Relaxed structures: Li2BaTiO4

In Li2BaTiO4, every Ba atom was replaced by Ca or Sr. Each began in the structure of Li2BaTiO4, and the atoms and the lattice relaxed within its symmetry.

Li2BaTiO4 (I-42m), relaxed in PBEsol+D3(BJ) (our DFT code):
{"group": "I-42m", "cell": {"a": 5.36, "c": 7.014}, "sites": [["Ba", "2a", 0, 0, 0], ["Li", "4d", 0, 0.5, 0.25], ["O", "8i", 0.1916, 0.1916, 0.3441], ["Ti", "2b", 0, 0, 0.5]]}

Li2BaTiO4 (I-42m), relaxed in BEEF-vdW (VASP):
{"group": "I-42m", "cell": {"a": 5.476, "c": 7.31}, "sites": [["Ba", "2a", 0, 0, 0], ["Li", "4d", 0, 0.5, 0.25], ["O", "8i", 0.1904, 0.1904, 0.3486], ["Ti", "2b", 0, 0, 0.5]]}

Li2BaTiO4 (I-42m), relaxed in r2SCAN+SOC (our DFT code):
{"group": "I-42m", "cell": {"a": 5.439, "c": 7.185}, "sites": [["Ba", "2a", 0, 0, 0], ["Li", "4d", 0, 0.5, 0.25], ["O", "8i", 0.1898, 0.1898, 0.3473], ["Ti", "2b", 0, 0, 0.5]]}

Li2BaTiO4 (I-42m), relaxed in sX-LDA (VASP):
{"group": "I-42m", "cell": {"a": 5.307, "c": 7.016}, "sites": [["Ba", "2a", 0, 0, 0], ["Li", "4d", 0, 0.5, 0.25], ["O", "8i", 0.1905, 0.1905, 0.3454], ["Ti", "2b", 0, 0, 0.5]]}

Li2BaTiO4 (I-42m), relaxed in LDA+U (SIESTA):
{"group": "I-42m", "cell": {"a": 5.383, "c": 7.031}, "sites": [["Ba", "2a", 0, 0, 0], ["Li", "4d", 0, 0.5, 0.25], ["O", "8i", 0.1918, 0.1918, 0.3418], ["Ti", "2b", 0, 0, 0.5]]}

Li2CaTiO4 (I-42m), relaxed in PBEsol (VASP):
{"group": "I-42m", "cell": {"a": 5.164, "c": 6.607}, "sites": [["Ca", "2a", 0, 0, 0], ["Li", "4d", 0, 0.5, 0.25], ["O", "8i", 0.2086, 0.2086, 0.3481], ["Ti", "2b", 0, 0, 0.5]]}

Li2CaTiO4 (I-42m), relaxed in PBEsol+D3(BJ) (our DFT code):
{"group": "I-42m", "cell": {"a": 5.126, "c": 6.41}, "sites": [["Ca", "2a", 0, 0, 0], ["Li", "4d", 0, 0.5, 0.25], ["O", "8i", 0.2087, 0.2087, 0.3434], ["Ti", "2b", 0, 0, 0.5]]}

Li2CaTiO4 (I-42m), relaxed in BEEF-vdW (VASP):
{"group": "I-42m", "cell": {"a": 5.185, "c": 6.98}, "sites": [["Ca", "2a", 0, 0, 0], ["Li", "4d", 0, 0.5, 0.25], ["O", "8i", 0.2096, 0.2096, 0.355], ["Ti", "2b", 0, 0, 0.5]]}

Li2CaTiO4 (I-42m), relaxed in r2SCAN+SOC (our DFT code):
{"group": "I-42m", "cell": {"a": 5.171, "c": 6.643}, "sites": [["Ca", "2a", 0, 0, 0], ["Li", "4d", 0, 0.5, 0.25], ["O", "8i", 0.2079, 0.2079, 0.3485], ["Ti", "2b", 0, 0, 0.5]]}

Li2CaTiO4 (I-42m), relaxed in HSE06 (VASP):
{"group": "I-42m", "cell": {"a": 5.16, "c": 6.741}, "sites": [["Ca", "2a", 0, 0, 0], ["Li", "4d", 0, 0.5, 0.25], ["O", "8i", 0.2077, 0.2077, 0.3516], ["Ti", "2b", 0, 0, 0.5]]}

Li2CaTiO4 (I-42m), relaxed in sX-LDA (VASP):
{"group": "I-42m", "cell": {"a": 5.065, "c": 6.422}, "sites": [["Ca", "2a", 0, 0, 0], ["Li", "4d", 0, 0.5, 0.25], ["O", "8i", 0.2073, 0.2073, 0.3438], ["Ti", "2b", 0, 0, 0.5]]}

Li2CaTiO4 (I-42m), relaxed in LDA+U (SIESTA):
{"group": "I-42m", "cell": {"a": 5.143, "c": 6.39}, "sites": [["Ca", "2a", 0, 0, 0], ["Li", "4d", 0, 0.5, 0.25], ["O", "8i", 0.2093, 0.2093, 0.3399], ["Ti", "2b", 0, 0, 0.5]]}

Li2SrTiO4 (I-42m), relaxed in PBEsol (VASP):
{"group": "I-42m", "cell": {"a": 5.301, "c": 6.765}, "sites": [["Li", "4d", 0, 0.5, 0.25], ["O", "8i", 0.1983, 0.1983, 0.3435], ["Sr", "2a", 0, 0, 0], ["Ti", "2b", 0, 0, 0.5]]}

Li2SrTiO4 (I-42m), relaxed in PBEsol+D3(BJ) (our DFT code):
{"group": "I-42m", "cell": {"a": 5.248, "c": 6.635}, "sites": [["Li", "4d", 0, 0.5, 0.25], ["O", "8i", 0.1992, 0.1992, 0.3409], ["Sr", "2a", 0, 0, 0], ["Ti", "2b", 0, 0, 0.5]]}

Li2SrTiO4 (I-42m), relaxed in BEEF-vdW (VASP):
{"group": "I-42m", "cell": {"a": 5.354, "c": 6.984}, "sites": [["Li", "4d", 0, 0.5, 0.25], ["O", "8i", 0.198, 0.198, 0.347], ["Sr", "2a", 0, 0, 0], ["Ti", "2b", 0, 0, 0.5]]}

Li2SrTiO4 (I-42m), relaxed in r2SCAN+SOC (our DFT code):
{"group": "I-42m", "cell": {"a": 5.313, "c": 6.808}, "sites": [["Li", "4d", 0, 0.5, 0.25], ["O", "8i", 0.1976, 0.1976, 0.3443], ["Sr", "2a", 0, 0, 0], ["Ti", "2b", 0, 0, 0.5]]}

Li2SrTiO4 (I-42m), relaxed in HSE06 (VASP):
{"group": "I-42m", "cell": {"a": 5.306, "c": 6.849}, "sites": [["Li", "4d", 0, 0.5, 0.25], ["O", "8i", 0.1973, 0.1973, 0.3462], ["Sr", "2a", 0, 0, 0], ["Ti", "2b", 0, 0, 0.5]]}

Li2SrTiO4 (I-42m), relaxed in sX-LDA (VASP):
{"group": "I-42m", "cell": {"a": 5.192, "c": 6.644}, "sites": [["Li", "4d", 0, 0.5, 0.25], ["O", "8i", 0.1979, 0.1979, 0.3419], ["Sr", "2a", 0, 0, 0], ["Ti", "2b", 0, 0, 0.5]]}

Li2SrTiO4 (I-42m), relaxed in LDA+U (SIESTA):
{"group": "I-42m", "cell": {"a": 5.265, "c": 6.635}, "sites": [["Li", "4d", 0, 0.5, 0.25], ["O", "8i", 0.1996, 0.1996, 0.338], ["Sr", "2a", 0, 0, 0], ["Ti", "2b", 0, 0, 0.5]]}

Li2SrTiO4 (I-42m), held on the lattice of Li2BaTiO4, relaxed in r2SCAN (our DFT code):
{"group": "I-42m", "cell": {"a": 5.44, "c": 7.184}, "sites": [["Li", "4d", 0, 0.5, 0.25], ["O", "8i", 0.1958, 0.1958, 0.353], ["Sr", "2a", 0, 0, 0], ["Ti", "2b", 0, 0, 0.5]]}

Li2SrTiO4 (I-42m), held on the lattice of Li2BaTiO4, relaxed in PBEsol (VASP):
{"group": "I-42m", "cell": {"a": 5.413, "c": 7.108}, "sites": [["Li", "4d", 0, 0.5, 0.25], ["O", "8i", 0.1967, 0.1967, 0.3517], ["Sr", "2a", 0, 0, 0], ["Ti", "2b", 0, 0, 0.5]]}

Li2SrTiO4 (I-42m), held on the lattice of Li2BaTiO4, relaxed in PBEsol+D3(BJ) (our DFT code):
{"group": "I-42m", "cell": {"a": 5.36, "c": 7.014}, "sites": [["Li", "4d", 0, 0.5, 0.25], ["O", "8i", 0.1975, 0.1975, 0.3498], ["Sr", "2a", 0, 0, 0], ["Ti", "2b", 0, 0, 0.5]]}

Li2SrTiO4 (I-42m), held on the lattice of Li2BaTiO4, relaxed in BEEF-vdW (VASP):
{"group": "I-42m", "cell": {"a": 5.476, "c": 7.311}, "sites": [["Li", "4d", 0, 0.5, 0.25], ["O", "8i", 0.1964, 0.1964, 0.3546], ["Sr", "2a", 0, 0, 0], ["Ti", "2b", 0, 0, 0.5]]}

Li2SrTiO4 (I-42m), held on the lattice of Li2BaTiO4, relaxed in r2SCAN+SOC (our DFT code):
{"group": "I-42m", "cell": {"a": 5.439, "c": 7.185}, "sites": [["Li", "4d", 0, 0.5, 0.25], ["O", "8i", 0.1958, 0.1958, 0.3531], ["Sr", "2a", 0, 0, 0], ["Ti", "2b", 0, 0, 0.5]]}

Li2SrTiO4 (I-42m), held on the lattice of Li2BaTiO4, relaxed in HSE06 (VASP):
{"group": "I-42m", "cell": {"a": 5.426, "c": 7.188}, "sites": [["Li", "4d", 0, 0.5, 0.25], ["O", "8i", 0.1956, 0.1956, 0.3542], ["Sr", "2a", 0, 0, 0], ["Ti", "2b", 0, 0, 0.5]]}

Li2SrTiO4 (I-42m), held on the lattice of Li2BaTiO4, relaxed in sX-LDA (VASP):
{"group": "I-42m", "cell": {"a": 5.307, "c": 7.016}, "sites": [["Li", "4d", 0, 0.5, 0.25], ["O", "8i", 0.1962, 0.1962, 0.3507], ["Sr", "2a", 0, 0, 0], ["Ti", "2b", 0, 0, 0.5]]}

Li2SrTiO4 (I-42m), held on the lattice of Li2BaTiO4, relaxed in LDA+U (SIESTA):
{"group": "I-42m", "cell": {"a": 5.383, "c": 7.031}, "sites": [["Li", "4d", 0, 0.5, 0.25], ["O", "8i", 0.1979, 0.1979, 0.3474], ["Sr", "2a", 0, 0, 0], ["Ti", "2b", 0, 0, 0.5]]}
